Relaxed structures: K3RbAg2Sb2

In K3RbAg2Sb2, every Ag atom was replaced by Cu, In or Au. Each began in the structure of K3RbAg2Sb2, and the atoms and the lattice relaxed within its symmetry.

K3RbAg2Sb2 (Pm), relaxed in PBEsol:
{"group": "Pm", "cell": {"a": 6.58, "b": 6.235, "c": 6.825, "beta": 103.99}, "sites": [["Ag", "2c", 0.0022, 0.2496, 0], ["K", "1a", 0.181, 0, 0.5126], ["K", "1a", 0.5295, 0, 0.1756], ["K", "1b", 0.8175, 0.5, 0.4856], ["Rb", "1b", 0.4671, 0.5, 0.8234], ["Sb", "1a", 0.7429, 0, 0.7324], ["Sb", "1b", 0.2576, 0.5, 0.2704]]}

K3RbAg2Sb2 (Pm), relaxed in HISS:
{"group": "Pm", "cell": {"a": 6.697, "b": 6.369, "c": 6.918, "beta": 103.48}, "sites": [["Ag", "2c", 0.0018, 0.2498, 0.0002], ["K", "1a", 0.1859, 0, 0.517], ["K", "1a", 0.5309, 0, 0.18], ["K", "1b", 0.8127, 0.5, 0.481], ["Rb", "1b", 0.4664, 0.5, 0.8188], ["Sb", "1a", 0.7474, 0, 0.7372], ["Sb", "1b", 0.253, 0.5, 0.2656]]}

K3RbCu2Sb2 (Pm), relaxed in r2SCAN:
{"group": "Pm", "cell": {"a": 6.42, "b": 6.304, "c": 6.906, "beta": 107.06}, "sites": [["Cu", "2c", 0.0055, 0.2384, 0.0029], ["K", "1a", 0.183, 0, 0.4935], ["K", "1a", 0.5268, 0, 0.1676], ["K", "1b", 0.8145, 0.5, 0.5064], ["Rb", "1b", 0.4724, 0.5, 0.8312], ["Sb", "1a", 0.7648, 0, 0.7441], ["Sb", "1b", 0.2277, 0.5, 0.2515]]}

K3RbCu2Sb2 (Pm), relaxed in HISS:
{"group": "Pm", "cell": {"a": 6.521, "b": 6.341, "c": 6.865, "beta": 106.45}, "sites": [["Cu", "2c", 0.0024, 0.2499, 0], ["K", "1a", 0.1846, 0, 0.5021], ["K", "1a", 0.5235, 0, 0.1737], ["K", "1b", 0.8136, 0.5, 0.4959], ["Rb", "1b", 0.4727, 0.5, 0.825], ["Sb", "1a", 0.7664, 0, 0.7512], ["Sb", "1b", 0.2343, 0.5, 0.252]]}

K3RbIn2Sb2 (Pm), relaxed in r2SCAN:
{"group": "Pm", "cell": {"a": 6.943, "b": 5.892, "c": 8.075, "beta": 114.45}, "sites": [["In", "2c", 0.8888, 0.2502, 0.0098], ["K", "1a", 0.3867, 0, 0.558], ["K", "1a", 0.4588, 0, 0.1472], ["K", "1b", 0.8248, 0.5, 0.4362], ["Rb", "1b", 0.3174, 0.5, 0.8332], ["Sb", "1a", 0.9724, 0, 0.7244], ["Sb", "1b", 0.2623, 0.5, 0.2814]]}

K3RbIn2Sb2 (Pm), relaxed in HISS:
{"group": "Pm", "cell": {"a": 6.93, "b": 5.825, "c": 8.236, "beta": 113.61}, "sites": [["In", "2c", 0.8932, 0.2504, 0.0116], ["K", "1a", 0.3787, 0, 0.5492], ["K", "1a", 0.4569, 0, 0.1417], ["K", "1b", 0.825, 0.5, 0.4418], ["Rb", "1b", 0.3204, 0.5, 0.8368], ["Sb", "1a", 0.9739, 0, 0.7322], ["Sb", "1b", 0.2588, 0.5, 0.2751]]}

K3RbAu2Sb2 (Pm), relaxed in r2SCAN:
{"group": "Pm", "cell": {"a": 6.463, "b": 6.665, "c": 6.791, "beta": 107.12}, "sites": [["Au", "2c", 0.9953, 0.2466, 0.0004], ["K", "1a", 0.4876, 0, 0.845], ["K", "1a", 0.8339, 0, 0.5157], ["K", "1b", 0.1692, 0.5, 0.4837], ["Rb", "1b", 0.514, 0.5, 0.1552], ["Sb", "1a", 0.2551, 0, 0.2718], ["Sb", "1b", 0.7496, 0.5, 0.7278]]}

K3RbAu2Sb2 (Pm), relaxed in HISS:
{"group": "Pm", "cell": {"a": 6.542, "b": 6.663, "c": 6.794, "beta": 106.85}, "sites": [["Au", "2c", 0.9966, 0.2483, 0.0006], ["K", "1a", 0.4845, 0, 0.8378], ["K", "1a", 0.8297, 0, 0.5053], ["K", "1b", 0.1729, 0.5, 0.4952], ["Rb", "1b", 0.5169, 0.5, 0.1623], ["Sb", "1a", 0.2523, 0, 0.2654], ["Sb", "1b", 0.7505, 0.5, 0.7329]]}

K3RbIn2Sb2 (Pm), held on the lattice of K3RbAg2Sb2, relaxed in PBEsol:
{"group": "Pm", "cell": {"a": 6.58, "b": 6.239, "c": 6.824, "beta": 104.01}, "sites": [["In", "2c", 0.9383, 0.2508, 0.0613], ["K", "1a", 0.2198, 0, 0.5132], ["K", "1a", 0.5047, 0, 0.1508], ["K", "1b", 0.8498, 0.5, 0.4921], ["Rb", "1b", 0.4574, 0.5, 0.7865], ["Sb", "1a", 0.7721, 0, 0.6844], ["Sb", "1b", 0.3196, 0.5, 0.2504]]}

K3RbIn2Sb2 (Pm), held on the lattice of K3RbAg2Sb2, relaxed in r2SCAN:
{"group": "Pm", "cell": {"a": 6.626, "b": 6.321, "c": 6.921, "beta": 103.57}, "sites": [["In", "2c", 0.9365, 0.2515, 0.0628], ["K", "1a", 0.226, 0, 0.5104], ["K", "1a", 0.5045, 0, 0.1521], ["K", "1b", 0.8452, 0.5, 0.4899], ["Rb", "1b", 0.4536, 0.5, 0.7843], ["Sb", "1a", 0.7833, 0, 0.6906], ["Sb", "1b", 0.3145, 0.5, 0.2471]]}

K3RbIn2Sb2 (Pm), held on the lattice of K3RbAg2Sb2, relaxed in HISS:
{"group": "Pm", "cell": {"a": 6.694, "b": 6.371, "c": 6.921, "beta": 103.47}, "sites": [["In", "2c", 0.9366, 0.252, 0.0624], ["K", "1a", 0.225, 0, 0.5144], ["K", "1a", 0.5075, 0, 0.156], ["K", "1b", 0.8417, 0.5, 0.488], ["Rb", "1b", 0.4564, 0.5, 0.782], ["Sb", "1a", 0.787, 0, 0.695], ["Sb", "1b", 0.3091, 0.5, 0.2398]]}
